Relaxed structures from a DFT study of these cases:
- the reaction Hacac → acac* + H* (by O-H scission; Hacac = acetylacetone (enol)) on Cu2O(100) with 5.6 bridging OH per nm² (a model of copper's native oxide)
- the reaction OH* + Hacac → acac* + H2O (Hacac = acetylacetone (enol)) on Cu2O(100) with 5.6 bridging OH per nm² (a model of copper's native oxide)
- acetylacetone (enol) adsorbed on Cu2O(100) with 5.6 bridging OH per nm² (a model of copper's native oxide)

They can include metastable forms and reference structures, such as a clean host or a free molecule. Learned potentials proposed many of the starting structures, and made any amorphous part.

A slab (C5Cu64H24O42), relaxed in r2SCAN+rVV10 with the first 56 atoms held:
135
Lattice="11.9648 0 0 0 11.9648 0 0 0 30" pbc="T T F"
H 2.984 0.804 6.008
H 8.967 0.816 6.012
H 5.975 3.802 6.002
H 11.955 3.81 6.005
H 2.991 6.791 6.003
H 8.97 6.787 6
H -0.001 9.783 6.015
H 5.982 9.79 6.003
O 5.976 2.989 6.521
O 11.957 2.994 6.521
O 2.989 5.976 6.522
O 8.971 5.975 6.521
O 5.98 8.975 6.521
O 11.962 8.967 6.53
O 2.984 11.954 6.526
O 8.966 11.963 6.525
Cu 1.565 0.014 7.71
Cu 4.402 0.014 7.711
Cu 7.549 0.019 7.712
Cu 10.384 0.017 7.71
Cu 1.411 3.013 7.706
Cu 4.558 3.011 7.706
Cu 7.394 3.013 7.707
Cu 10.54 3.014 7.707
Cu 1.57 6.001 7.706
Cu 4.406 5.999 7.708
Cu 7.552 5.999 7.706
Cu 10.388 6.001 7.708
Cu 1.416 8.988 7.714
Cu 4.563 8.997 7.706
Cu 7.397 8.995 7.708
Cu 10.542 8.988 7.713
O 5.975 0.001 8.656
O 2.984 2.988 8.651
O 8.967 2.99 8.653
O 5.98 5.982 8.652
O 11.962 5.983 8.652
O 2.992 8.972 8.655
O 8.968 8.971 8.656
O 11.957 11.963 8.655
Cu 2.983 1.487 9.714
Cu 5.978 1.505 9.71
Cu 8.969 1.488 9.714
Cu 11.958 1.503 9.708
Cu 2.985 4.491 9.708
Cu 5.98 4.481 9.716
Cu 8.97 4.493 9.71
Cu 11.96 4.482 9.714
Cu 2.989 7.469 9.715
Cu 5.978 7.486 9.708
Cu 8.969 7.469 9.718
Cu 11.961 7.485 9.71
Cu 2.986 10.476 9.71
Cu 5.977 10.464 9.718
Cu 8.969 10.476 9.71
Cu 11.958 10.46 9.715
O 5.998 2.992 10.792
O 11.953 2.99 10.787
O 2.988 5.976 10.786
O 8.963 5.977 10.796
O 5.973 8.971 10.789
O 11.953 8.97 10.793
O 2.979 11.96 10.792
O 8.993 11.963 10.789
Cu 1.487 2.948 11.846
Cu 7.475 8.969 11.847
Cu 4.483 0.004 11.85
Cu 7.5 0.018 11.859
Cu 4.503 2.958 11.857
Cu 7.489 2.998 11.868
Cu 10.476 2.996 11.878
Cu 1.497 5.976 11.858
Cu 4.481 5.969 11.858
Cu 7.477 5.976 11.881
Cu 10.459 5.972 11.868
Cu 1.476 8.981 11.876
Cu 4.48 8.984 11.863
Cu 10.453 8.963 11.858
Cu 1.503 11.948 11.886
Cu 10.478 11.96 11.874
O 5.99 0.05 12.903
O 2.992 2.902 12.901
O 8.982 3.007 12.944
O 0.003 5.966 12.924
O 5.969 5.968 12.938
O 2.982 8.992 12.93
O 8.958 8.96 12.926
O 0.007 11.96 12.951
Cu 2.999 4.491 13.81
Cu 3.015 7.393 13.83
Cu 6.098 10.437 13.832
Cu 3.055 1.36 13.894
Cu 9.016 1.433 13.884
Cu 0.032 1.571 13.89
Cu 6.024 1.602 13.882
Cu 0.056 4.399 13.878
Cu 6.017 4.406 13.897
Cu 8.99 4.574 13.899
Cu 8.977 7.39 13.884
Cu 11.882 7.543 13.863
Cu 6.047 7.55 13.866
Cu 11.885 10.385 13.89
Cu 3.066 10.545 13.905
Cu 8.984 10.544 13.864
O 8.987 0.004 15.049
O 2.982 5.93 14.965
O 6.243 9.003 14.976
O 11.752 8.955 15.035
O 0.07 2.991 15.079
O 6.02 2.998 15.098
O 8.971 5.984 15.095
O 3.101 11.939 15.119
H 0.919 2.97 15.539
H 3.784 5.918 15.504
H 6.859 2.993 15.576
H 9.807 5.996 15.578
H 5.543 9.068 15.645
H 9.803 11.946 15.564
H 3.954 11.957 15.572
H 0.537 8.932 15.662
H 0.824 6.004 16.436
O 1.918 8.614 16.773
H 3.321 9.108 16.823
H 6.418 7.376 17.112
O 4.322 9.002 17.056
C 2.03 7.48 17.312
C 0.839 6.581 17.369
H 11.89 7.173 17.418
C 4.412 7.813 17.633
C 3.293 7.041 17.814
C 5.79 7.412 18.008
H 0.894 5.879 18.2
H 3.382 6.071 18.283
H 5.801 6.441 18.495
H 6.227 8.165 18.668

A slab (C5Cu64H24O42), relaxed in r2SCAN+rVV10 with the first 56 atoms held:
135
Lattice="11.9648 0 0 0 11.9648 0 0 0 30" pbc="T T F"
H 2.984 0.804 6.008
H 8.967 0.816 6.012
H 5.975 3.802 6.002
H 11.955 3.81 6.005
H 2.991 6.791 6.003
H 8.97 6.787 6
H -0.001 9.783 6.015
H 5.982 9.79 6.003
O 5.976 2.989 6.521
O 11.957 2.994 6.521
O 2.989 5.976 6.522
O 8.971 5.975 6.521
O 5.98 8.975 6.521
O 11.962 8.967 6.53
O 2.984 11.954 6.526
O 8.966 11.963 6.525
Cu 1.565 0.014 7.71
Cu 4.402 0.014 7.711
Cu 7.549 0.019 7.712
Cu 10.384 0.017 7.71
Cu 1.411 3.013 7.706
Cu 4.558 3.011 7.706
Cu 7.394 3.013 7.707
Cu 10.54 3.014 7.707
Cu 1.57 6.001 7.706
Cu 4.406 5.999 7.708
Cu 7.552 5.999 7.706
Cu 10.388 6.001 7.708
Cu 1.416 8.988 7.714
Cu 4.563 8.997 7.706
Cu 7.397 8.995 7.708
Cu 10.542 8.988 7.713
O 5.975 0.001 8.656
O 2.984 2.988 8.651
O 8.967 2.99 8.653
O 5.98 5.982 8.652
O 11.962 5.983 8.652
O 2.992 8.972 8.655
O 8.968 8.971 8.656
O 11.957 11.963 8.655
Cu 2.983 1.487 9.714
Cu 5.978 1.505 9.71
Cu 8.969 1.488 9.714
Cu 11.958 1.503 9.708
Cu 2.985 4.491 9.708
Cu 5.98 4.481 9.716
Cu 8.97 4.493 9.71
Cu 11.96 4.482 9.714
Cu 2.989 7.469 9.715
Cu 5.978 7.486 9.708
Cu 8.969 7.469 9.718
Cu 11.961 7.485 9.71
Cu 2.986 10.476 9.71
Cu 5.977 10.464 9.718
Cu 8.969 10.476 9.71
Cu 11.958 10.46 9.715
O 6.005 2.991 10.791
O 11.957 2.988 10.789
O 3.006 5.979 10.789
O 8.963 5.978 10.79
O 0.001 8.969 10.789
O 5.973 8.97 10.793
O 2.976 11.962 10.79
O 8.96 11.962 10.792
Cu 1.495 3.001 11.849
Cu 10.463 5.937 11.846
Cu 4.477 11.962 11.849
Cu 1.483 0.011 11.864
Cu 10.446 0.01 11.875
Cu 4.513 3.012 11.862
Cu 7.492 2.985 11.876
Cu 10.481 2.974 11.885
Cu 1.513 5.945 11.857
Cu 4.496 5.988 11.868
Cu 7.485 5.986 11.88
Cu 1.495 8.963 11.86
Cu 4.489 8.968 11.882
Cu 7.468 8.966 11.866
Cu 10.474 8.968 11.859
Cu 7.459 11.958 11.856
O 11.95 0.021 12.933
O 3.001 3.047 12.905
O 0.002 5.888 12.901
O 5.989 6.001 12.943
O 2.983 8.96 12.94
O 8.977 8.958 12.922
O 5.963 11.957 12.924
O 8.987 2.984 12.953
Cu 3.097 1.466 13.832
Cu 0.016 7.48 13.803
Cu 0.029 10.384 13.826
Cu 8.894 1.408 13.892
Cu 0.083 1.574 13.906
Cu 5.993 1.576 13.864
Cu 0.067 4.347 13.896
Cu 6.027 4.425 13.884
Cu 3.041 4.599 13.886
Cu 9.014 4.561 13.89
Cu 3.029 7.396 13.898
Cu 9.027 7.39 13.875
Cu 6.009 7.569 13.895
Cu 5.991 10.386 13.88
Cu 3.054 10.544 13.867
Cu 8.884 10.535 13.86
O 3.238 0.033 14.978
O 0.008 8.919 14.958
O 8.754 11.944 15.037
O 0.123 2.965 15.125
O 6.003 2.999 15.052
O 3.039 5.994 15.105
O 9.052 5.983 15.078
O 5.995 8.979 15.091
H 9.904 5.971 15.533
H 0.821 8.905 15.481
H 2.537 0.089 15.647
H 0.98 2.986 15.569
H 6.823 2.975 15.561
H 3.881 5.994 15.579
H 6.832 8.993 15.571
H 9.501 11.913 15.668
H 9.74 9.022 16.377
H 0.314 0.099 16.838
O 10.871 11.572 16.782
H 3.402 10.317 17.09
O 1.315 11.947 17.063
C 9.788 9.534 17.347
C 10.981 10.431 17.308
H 8.879 10.123 17.465
C 1.401 10.751 17.627
C 0.277 9.985 17.808
C 2.777 10.336 17.99
H 9.864 8.777 18.126
H 0.362 9.008 18.263
H 2.788 9.356 18.46
H 3.221 11.074 18.662

A slab (C5Cu64H24O42), relaxed in r2SCAN+rVV10 with the first 56 atoms held:
135
Lattice="11.9648 0 0 0 11.9648 0 0 0 30" pbc="T T F"
H 2.984 0.804 6.008
H 8.967 0.816 6.012
H 5.975 3.802 6.002
H 11.955 3.81 6.005
H 2.991 6.791 6.003
H 8.97 6.787 6
H -0.001 9.783 6.015
H 5.982 9.79 6.003
O 5.976 2.989 6.521
O 11.957 2.994 6.521
O 2.989 5.976 6.522
O 8.971 5.975 6.521
O 5.98 8.975 6.521
O 11.962 8.967 6.53
O 2.984 11.954 6.526
O 8.966 11.963 6.525
Cu 1.565 0.014 7.71
Cu 4.402 0.014 7.711
Cu 7.549 0.019 7.712
Cu 10.384 0.017 7.71
Cu 1.411 3.013 7.706
Cu 4.558 3.011 7.706
Cu 7.394 3.013 7.707
Cu 10.54 3.014 7.707
Cu 1.57 6.001 7.706
Cu 4.406 5.999 7.708
Cu 7.552 5.999 7.706
Cu 10.388 6.001 7.708
Cu 1.416 8.988 7.714
Cu 4.563 8.997 7.706
Cu 7.397 8.995 7.708
Cu 10.542 8.988 7.713
O 5.975 0.001 8.656
O 2.984 2.988 8.651
O 8.967 2.99 8.653
O 5.98 5.982 8.652
O 11.962 5.983 8.652
O 2.992 8.972 8.655
O 8.968 8.971 8.656
O 11.957 11.963 8.655
Cu 2.983 1.487 9.714
Cu 5.978 1.505 9.71
Cu 8.969 1.488 9.714
Cu 11.958 1.503 9.708
Cu 2.985 4.491 9.708
Cu 5.98 4.481 9.716
Cu 8.97 4.493 9.71
Cu 11.96 4.482 9.714
Cu 2.989 7.469 9.715
Cu 5.978 7.486 9.708
Cu 8.969 7.469 9.718
Cu 11.961 7.485 9.71
Cu 2.986 10.476 9.71
Cu 5.977 10.464 9.718
Cu 8.969 10.476 9.71
Cu 11.958 10.46 9.715
O 5.943 2.989 10.791
O 11.951 2.99 10.791
O 3.034 5.977 10.788
O 8.984 5.978 10.792
O 0.003 8.971 10.791
O 5.97 8.969 10.788
O 2.948 11.962 10.79
O 8.999 11.962 10.791
Cu 10.495 5.981 11.844
Cu 7.47 8.961 11.846
Cu 4.454 11.931 11.842
Cu 7.495 11.937 11.846
Cu 1.482 0.022 11.901
Cu 10.481 0.013 11.883
Cu 1.467 2.997 11.881
Cu 4.454 2.98 11.874
Cu 7.441 2.977 11.855
Cu 10.447 2.986 11.855
Cu 1.547 5.981 11.864
Cu 4.521 5.965 11.874
Cu 7.51 5.963 11.891
Cu 1.496 8.969 11.861
Cu 4.487 8.961 11.872
Cu 10.479 8.981 11.864
O 8.938 2.974 12.915
O 0.038 6.002 12.903
O 2.989 8.964 12.934
O 8.968 8.982 12.908
O 5.974 11.888 12.874
O 11.96 0.041 12.982
O 2.96 2.989 12.95
O 6.013 5.95 12.956
Cu 5.945 1.494 13.817
Cu 9.064 4.573 13.823
Cu 3.011 1.411 13.886
Cu 8.987 1.397 13.86
Cu 11.886 1.613 13.934
Cu 0.005 4.437 13.865
Cu 5.996 4.356 13.87
Cu 3.055 4.561 13.896
Cu 3.066 7.393 13.88
Cu 9.07 7.416 13.855
Cu 6.035 7.526 13.893
Cu 0.057 7.571 13.857
Cu 6.02 10.345 13.866
Cu 0.042 10.415 13.894
Cu 3.013 10.537 13.877
Cu 8.973 10.55 13.859
O 5.931 2.9 15.011
O 9.177 5.994 15.024
O 11.918 3.053 15.074
O 3.121 5.985 15.076
O 6.028 8.947 15.077
O 0.04 8.979 15.058
O 3.01 11.951 15.065
O 8.999 11.952 15.067
H 10.06 5.972 15.417
H 6.74 2.834 15.536
H 3.98 5.996 15.518
H 9.865 11.931 15.495
H 11.107 3.168 15.611
H 0.861 8.977 15.565
H 6.856 8.95 15.573
H 3.836 11.951 15.566
O 9.597 3.607 16.583
H 8.26 4.851 16.559
O 7.358 4.993 16.943
H 10.805 1.444 17.088
C 9.111 2.733 17.334
H 4.91 4.015 17.317
H 9.343 0.634 17.742
C 9.938 1.548 17.741
C 6.987 3.942 17.65
C 7.784 2.844 17.857
C 5.6 4.053 18.166
H 7.391 2.038 18.461
H 5.462 5.016 18.662
H 10.3 1.706 18.762
H 5.359 3.244 18.852

A slab (C5Cu64H24O42), relaxed in r2SCAN+rVV10 with the first 56 atoms held:
135
Lattice="11.9648 0 0 0 11.9648 0 0 0 30" pbc="T T F"
H 2.984 0.804 6.008
H 8.967 0.816 6.012
H 5.975 3.802 6.002
H 11.955 3.81 6.005
H 2.991 6.791 6.003
H 8.97 6.787 6
H -0.001 9.783 6.015
H 5.982 9.79 6.003
O 5.976 2.989 6.521
O 11.957 2.994 6.521
O 2.989 5.976 6.522
O 8.971 5.975 6.521
O 5.98 8.975 6.521
O 11.962 8.967 6.53
O 2.984 11.954 6.526
O 8.966 11.963 6.525
Cu 1.565 0.014 7.71
Cu 4.402 0.014 7.711
Cu 7.549 0.019 7.712
Cu 10.384 0.017 7.71
Cu 1.411 3.013 7.706
Cu 4.558 3.011 7.706
Cu 7.394 3.013 7.707
Cu 10.54 3.014 7.707
Cu 1.57 6.001 7.706
Cu 4.406 5.999 7.708
Cu 7.552 5.999 7.706
Cu 10.388 6.001 7.708
Cu 1.416 8.988 7.714
Cu 4.563 8.997 7.706
Cu 7.397 8.995 7.708
Cu 10.542 8.988 7.713
O 5.975 0.001 8.656
O 2.984 2.988 8.651
O 8.967 2.99 8.653
O 5.98 5.982 8.652
O 11.962 5.983 8.652
O 2.992 8.972 8.655
O 8.968 8.971 8.656
O 11.957 11.963 8.655
Cu 2.983 1.487 9.714
Cu 5.978 1.505 9.71
Cu 8.969 1.488 9.714
Cu 11.958 1.503 9.708
Cu 2.985 4.491 9.708
Cu 5.98 4.481 9.716
Cu 8.97 4.493 9.71
Cu 11.96 4.482 9.714
Cu 2.989 7.469 9.715
Cu 5.978 7.486 9.708
Cu 8.969 7.469 9.718
Cu 11.961 7.485 9.71
Cu 2.986 10.476 9.71
Cu 5.977 10.464 9.718
Cu 8.969 10.476 9.71
Cu 11.958 10.46 9.715
O 5.997 2.989 10.791
O 11.953 2.991 10.788
O 2.98 5.977 10.787
O 9.009 5.977 10.793
O 5.977 8.971 10.789
O 11.962 8.97 10.792
O 2.979 11.962 10.789
O 8.94 11.962 10.792
Cu 4.491 5.966 11.834
Cu 7.478 8.966 11.849
Cu 1.476 11.961 11.848
Cu 10.437 0.002 11.857
Cu 1.487 3 11.852
Cu 4.501 2.986 11.856
Cu 7.486 2.98 11.87
Cu 10.473 2.983 11.877
Cu 1.511 5.99 11.89
Cu 7.51 5.962 11.854
Cu 10.495 5.981 11.88
Cu 1.486 8.962 11.871
Cu 4.491 8.974 11.87
Cu 10.468 8.972 11.861
Cu 4.461 11.956 11.877
Cu 7.455 11.962 11.879
O 11.943 0.01 12.91
O 2.994 3.009 12.905
O 8.979 2.976 12.946
O 5.995 5.945 12.891
O 2.99 8.964 12.93
O 8.97 8.969 12.924
O 5.955 11.956 12.947
O 0.022 5.996 12.964
Cu 6.059 7.519 13.832
Cu 2.901 10.551 13.846
Cu 2.945 1.447 13.861
Cu 8.986 1.402 13.893
Cu 0.013 1.581 13.862
Cu 5.994 1.564 13.892
Cu 0.041 4.418 13.898
Cu 6.025 4.387 13.863
Cu 3.099 4.567 13.864
Cu 9.001 4.555 13.881
Cu 3.108 7.399 13.876
Cu 9.003 7.39 13.864
Cu 11.931 7.566 13.912
Cu 6.057 10.373 13.869
Cu 11.906 10.405 13.865
Cu 8.982 10.544 13.874
O 2.787 0.02 15.002
O 6.15 8.929 15.025
O 0.026 2.988 15.067
O 5.999 2.988 15.071
O 3.191 5.976 15.056
O 8.994 5.978 15.064
O 11.805 8.999 15.054
O 8.961 11.949 15.082
H 7.036 8.919 15.412
H 4.06 5.978 15.479
H 0.857 2.961 15.558
H 6.821 2.978 15.578
H 9.826 5.981 15.555
H 3.506 11.912 15.647
H 9.785 11.94 15.585
H 0.588 9.053 15.674
H 1.458 6.687 16.702
H 2.71 10.033 16.803
O 2.008 9.278 16.88
O 4.077 10.6 17.016
H 6.598 10.497 17.299
C 2.659 8.264 17.429
C 4.675 9.614 17.516
C 1.829 7.059 17.662
C 3.988 8.383 17.748
H 6.634 8.822 17.938
C 6.101 9.772 17.942
H 2.399 6.269 18.143
H 4.505 7.546 18.196
H 0.967 7.325 18.279
H 6.118 10.163 18.964

A slab (C5Cu64H24O42), relaxed in r2SCAN+rVV10 with the first 56 atoms held:
135
Lattice="11.9648 0 0 0 11.9648 0 0 0 30" pbc="T T F"
H 2.984 0.804 6.008
H 8.967 0.816 6.012
H 5.975 3.802 6.002
H 11.955 3.81 6.005
H 2.991 6.791 6.003
H 8.97 6.787 6
H -0.001 9.783 6.015
H 5.982 9.79 6.003
O 5.976 2.989 6.521
O 11.957 2.994 6.521
O 2.989 5.976 6.522
O 8.971 5.975 6.521
O 5.98 8.975 6.521
O 11.962 8.967 6.53
O 2.984 11.954 6.526
O 8.966 11.963 6.525
Cu 1.565 0.014 7.71
Cu 4.402 0.014 7.711
Cu 7.549 0.019 7.712
Cu 10.384 0.017 7.71
Cu 1.411 3.013 7.706
Cu 4.558 3.011 7.706
Cu 7.394 3.013 7.707
Cu 10.54 3.014 7.707
Cu 1.57 6.001 7.706
Cu 4.406 5.999 7.708
Cu 7.552 5.999 7.706
Cu 10.388 6.001 7.708
Cu 1.416 8.988 7.714
Cu 4.563 8.997 7.706
Cu 7.397 8.995 7.708
Cu 10.542 8.988 7.713
O 5.975 0.001 8.656
O 2.984 2.988 8.651
O 8.967 2.99 8.653
O 5.98 5.982 8.652
O 11.962 5.983 8.652
O 2.992 8.972 8.655
O 8.968 8.971 8.656
O 11.957 11.963 8.655
Cu 2.983 1.487 9.714
Cu 5.978 1.505 9.71
Cu 8.969 1.488 9.714
Cu 11.958 1.503 9.708
Cu 2.985 4.491 9.708
Cu 5.98 4.481 9.716
Cu 8.97 4.493 9.71
Cu 11.96 4.482 9.714
Cu 2.989 7.469 9.715
Cu 5.978 7.486 9.708
Cu 8.969 7.469 9.718
Cu 11.961 7.485 9.71
Cu 2.986 10.476 9.71
Cu 5.977 10.464 9.718
Cu 8.969 10.476 9.71
Cu 11.958 10.46 9.715
O 5.996 2.989 10.792
O 11.954 2.991 10.788
O 2.989 5.977 10.787
O 9.014 5.977 10.793
O 5.948 8.971 10.79
O 11.963 8.97 10.791
O 2.99 11.962 10.789
O 8.954 11.963 10.793
Cu 4.501 5.969 11.835
Cu 7.455 8.966 11.839
Cu 10.455 8.971 11.843
Cu 10.454 0.004 11.857
Cu 1.487 2.994 11.852
Cu 4.501 2.982 11.86
Cu 7.489 2.981 11.867
Cu 10.477 2.985 11.88
Cu 1.521 5.989 11.89
Cu 7.517 5.966 11.855
Cu 10.503 5.977 11.878
Cu 1.476 8.963 11.886
Cu 4.468 8.969 11.885
Cu 1.5 11.957 11.862
Cu 4.474 11.952 11.875
Cu 7.467 11.955 11.878
O 11.961 0.012 12.913
O 2.991 2.994 12.908
O 8.981 2.981 12.946
O 6.004 5.954 12.896
O 8.953 8.966 12.902
O 5.968 11.948 12.947
O 0.031 5.993 12.961
O 2.971 8.959 12.954
Cu 6.055 7.531 13.84
Cu 3.006 1.431 13.867
Cu 8.985 1.402 13.885
Cu 0.03 1.58 13.866
Cu 6.019 1.56 13.885
Cu 0.047 4.416 13.895
Cu 6.045 4.388 13.857
Cu 3.142 4.551 13.864
Cu 9 4.561 13.881
Cu 3.157 7.386 13.877
Cu 8.993 7.39 13.852
Cu 11.844 7.572 13.886
Cu 6.049 10.368 13.878
Cu 11.836 10.407 13.858
Cu 2.984 10.544 13.876
Cu 8.978 10.541 13.855
O 2.948 0.015 15.04
O 6.149 8.933 15.048
O 11.658 8.999 15.026
O 0.044 2.989 15.068
O 6.04 2.986 15.064
O 3.278 5.96 15.05
O 8.984 5.985 15.063
O 8.958 11.945 15.068
H 4.162 5.961 15.44
H 7.042 8.921 15.421
H 0.878 2.968 15.554
H 6.872 2.978 15.553
H 9.816 5.997 15.554
H 9.783 11.93 15.571
H 3.732 11.952 15.604
H 0.429 9.032 15.677
H 1.039 6.606 16.344
O 1.82 9.113 16.707
H 2.982 10.088 16.847
O 3.937 10.313 17.144
C 2.317 8.061 17.205
C 1.439 6.857 17.331
H 6.396 9.951 17.523
C 4.424 9.191 17.621
H 1.969 5.993 17.725
C 3.66 8.044 17.663
H 0.595 7.105 17.978
H 4.082 7.138 18.072
H 6.274 8.313 18.227
C 5.804 9.291 18.156
H 5.769 9.736 19.155

A slab (C5Cu64H24O42), relaxed in r2SCAN+rVV10 with the first 56 atoms held:
135
Lattice="11.9648 0 0 0 11.9648 0 0 0 30" pbc="T T F"
H 2.984 0.804 6.008
H 8.967 0.816 6.012
H 5.975 3.802 6.002
H 11.955 3.81 6.005
H 2.991 6.791 6.003
H 8.97 6.787 6
H -0.001 9.783 6.015
H 5.982 9.79 6.003
O 5.976 2.989 6.521
O 11.957 2.994 6.521
O 2.989 5.976 6.522
O 8.971 5.975 6.521
O 5.98 8.975 6.521
O 11.962 8.967 6.53
O 2.984 11.954 6.526
O 8.966 11.963 6.525
Cu 1.565 0.014 7.71
Cu 4.402 0.014 7.711
Cu 7.549 0.019 7.712
Cu 10.384 0.017 7.71
Cu 1.411 3.013 7.706
Cu 4.558 3.011 7.706
Cu 7.394 3.013 7.707
Cu 10.54 3.014 7.707
Cu 1.57 6.001 7.706
Cu 4.406 5.999 7.708
Cu 7.552 5.999 7.706
Cu 10.388 6.001 7.708
Cu 1.416 8.988 7.714
Cu 4.563 8.997 7.706
Cu 7.397 8.995 7.708
Cu 10.542 8.988 7.713
O 5.975 0.001 8.656
O 2.984 2.988 8.651
O 8.967 2.99 8.653
O 5.98 5.982 8.652
O 11.962 5.983 8.652
O 2.992 8.972 8.655
O 8.968 8.971 8.656
O 11.957 11.963 8.655
Cu 2.983 1.487 9.714
Cu 5.978 1.505 9.71
Cu 8.969 1.488 9.714
Cu 11.958 1.503 9.708
Cu 2.985 4.491 9.708
Cu 5.98 4.481 9.716
Cu 8.97 4.493 9.71
Cu 11.96 4.482 9.714
Cu 2.989 7.469 9.715
Cu 5.978 7.486 9.708
Cu 8.969 7.469 9.718
Cu 11.961 7.485 9.71
Cu 2.986 10.476 9.71
Cu 5.977 10.464 9.718
Cu 8.969 10.476 9.71
Cu 11.958 10.46 9.715
O 0.008 2.99 10.787
O 5.987 2.99 10.792
O 3.005 5.978 10.788
O 8.966 5.976 10.792
O 0.009 8.972 10.793
O 5.974 8.971 10.789
O 2.967 11.962 10.795
O 8.959 11.961 10.788
Cu 1.516 2.99 11.84
Cu 4.493 2.983 11.862
Cu 7.477 2.999 11.869
Cu 10.483 2.998 11.863
Cu 1.516 6.009 11.864
Cu 4.494 5.969 11.869
Cu 7.487 5.962 11.882
Cu 10.467 5.991 11.854
Cu 7.472 8.927 11.852
Cu 10.482 8.941 11.863
Cu 1.501 8.983 11.868
Cu 4.493 8.98 11.875
Cu 1.48 11.959 11.881
Cu 4.46 11.961 11.87
Cu 7.463 11.957 11.856
Cu 10.447 11.957 11.865
O 2.997 2.983 12.926
O 8.983 3.001 12.926
O 5.989 5.965 12.944
O 0.006 6.052 12.91
O 8.974 8.882 12.911
O 2.997 8.997 12.94
O 5.969 11.952 12.925
O 11.936 11.957 12.94
Cu 8.954 1.402 13.825
Cu 0.154 4.472 13.828
Cu 8.942 10.473 13.816
Cu 2.981 1.412 13.884
Cu 0.116 1.578 13.853
Cu 5.944 1.558 13.877
Cu 5.943 4.391 13.89
Cu 3.022 4.567 13.865
Cu 9.055 4.554 13.899
Cu 9.04 7.336 13.9
Cu 3.043 7.421 13.879
Cu 5.999 7.545 13.877
Cu 0.042 7.601 13.892
Cu 0.031 10.398 13.904
Cu 6.014 10.381 13.874
Cu 2.99 10.564 13.896
O 0.372 3.033 14.943
O 3.034 5.995 15.048
O 8.87 11.912 14.967
O 2.953 0.006 15.098
O 5.862 2.969 15.06
O 9.076 5.944 15.118
O 0.042 8.996 15.11
O 6.022 8.965 15.066
H 6.868 8.948 15.531
H 9.641 11.902 15.548
H 3.779 0.015 15.596
H 6.637 2.964 15.644
H 3.857 5.98 15.553
H 9.923 5.952 15.581
H 0.885 8.992 15.582
H 11.696 3.076 15.68
H 6.68 0.341 16.553
H 0.453 0.908 16.799
H 9.044 2.996 16.797
O 8.08 2.618 16.872
O 10.506 2.898 16.97
C 8.218 1.443 17.445
C 10.618 1.763 17.521
C 6.969 0.656 17.563
C 9.465 1 17.84
C 0.024 1.217 17.76
H 6.165 1.28 17.957
H 0.673 2.002 18.148
H 7.105 11.738 18.183
H 9.563 0.035 18.316
H 0.016 0.36 18.43

A slab (Cu64H16O40), relaxed in r2SCAN+rVV10 with the first 56 atoms held:
120
Lattice="11.9648 0 0 0 11.9648 0 0 0 30" pbc="T T F"
H 2.984 0.804 6.008
H 8.967 0.816 6.012
H 5.975 3.802 6.002
H 11.955 3.81 6.005
H 2.991 6.791 6.003
H 8.97 6.787 6
H -0.001 9.783 6.015
H 5.982 9.79 6.003
O 5.976 2.989 6.521
O 11.957 2.994 6.521
O 2.989 5.976 6.522
O 8.971 5.975 6.521
O 5.98 8.975 6.521
O 11.962 8.967 6.53
O 2.984 11.954 6.526
O 8.966 11.963 6.525
Cu 1.565 0.014 7.71
Cu 4.402 0.014 7.711
Cu 7.549 0.019 7.712
Cu 10.384 0.017 7.71
Cu 1.411 3.013 7.706
Cu 4.558 3.011 7.706
Cu 7.394 3.013 7.707
Cu 10.54 3.014 7.707
Cu 1.57 6.001 7.706
Cu 4.406 5.999 7.708
Cu 7.552 5.999 7.706
Cu 10.388 6.001 7.708
Cu 1.416 8.988 7.714
Cu 4.563 8.997 7.706
Cu 7.397 8.995 7.708
Cu 10.542 8.988 7.713
O 5.975 0.001 8.656
O 2.984 2.988 8.651
O 8.967 2.99 8.653
O 5.98 5.982 8.652
O 11.962 5.983 8.652
O 2.992 8.972 8.655
O 8.968 8.971 8.656
O 11.957 11.963 8.655
Cu 2.983 1.487 9.714
Cu 5.978 1.505 9.71
Cu 8.969 1.488 9.714
Cu 11.958 1.503 9.708
Cu 2.985 4.491 9.708
Cu 5.98 4.481 9.716
Cu 8.97 4.493 9.71
Cu 11.96 4.482 9.714
Cu 2.989 7.469 9.715
Cu 5.978 7.486 9.708
Cu 8.969 7.469 9.718
Cu 11.961 7.485 9.71
Cu 2.986 10.476 9.71
Cu 5.977 10.464 9.718
Cu 8.969 10.476 9.71
Cu 11.958 10.46 9.715
O 5.979 2.99 10.792
O 11.959 2.99 10.786
O 2.99 5.977 10.79
O 8.975 5.978 10.791
O 5.976 8.971 10.791
O 11.952 8.97 10.793
O 2.986 11.962 10.792
O 8.976 11.962 10.789
Cu 4.484 0 11.858
Cu 1.486 2.985 11.858
Cu 4.489 2.984 11.867
Cu 7.474 2.986 11.863
Cu 10.474 2.986 11.867
Cu 1.502 5.976 11.869
Cu 4.487 5.972 11.857
Cu 7.486 5.977 11.868
Cu 10.465 5.979 11.868
Cu 1.479 8.968 11.869
Cu 4.482 8.969 11.864
Cu 7.467 8.968 11.866
Cu 10.463 8.967 11.872
Cu 1.5 11.96 11.871
Cu 7.486 11.96 11.865
Cu 10.465 11.957 11.869
O 5.984 0.003 12.923
O 2.984 2.982 12.923
O 8.975 2.985 12.927
O 0.003 5.979 12.929
O 5.984 5.971 12.925
O 2.981 8.97 12.931
O 8.962 8.966 12.932
O 0 11.959 12.932
Cu 3.001 1.407 13.866
Cu 8.978 1.417 13.878
Cu 0.014 1.567 13.877
Cu 5.992 1.574 13.872
Cu 0.013 4.406 13.876
Cu 5.992 4.4 13.874
Cu 3.003 4.559 13.862
Cu 8.983 4.553 13.879
Cu 3.03 7.397 13.881
Cu 8.967 7.394 13.879
Cu 5.974 7.545 13.87
Cu 0.001 7.551 13.875
Cu 0.001 10.386 13.877
Cu 5.974 10.394 13.869
Cu 3.026 10.54 13.883
Cu 8.963 10.538 13.878
O 6.021 8.97 15.044
O 5.95 2.986 15.064
O 11.953 2.987 15.059
O 3.008 5.972 15.059
O 8.919 5.972 15.056
O 11.938 8.968 15.06
O 3.006 11.962 15.066
O 8.911 11.962 15.053
H 3.832 0.03 15.565
H 0.797 2.988 15.586
H 6.756 2.986 15.596
H 3.831 5.938 15.562
H 9.701 5.985 15.62
H 0.782 8.968 15.586
H 5.228 8.969 15.594
H 9.691 11.949 15.621
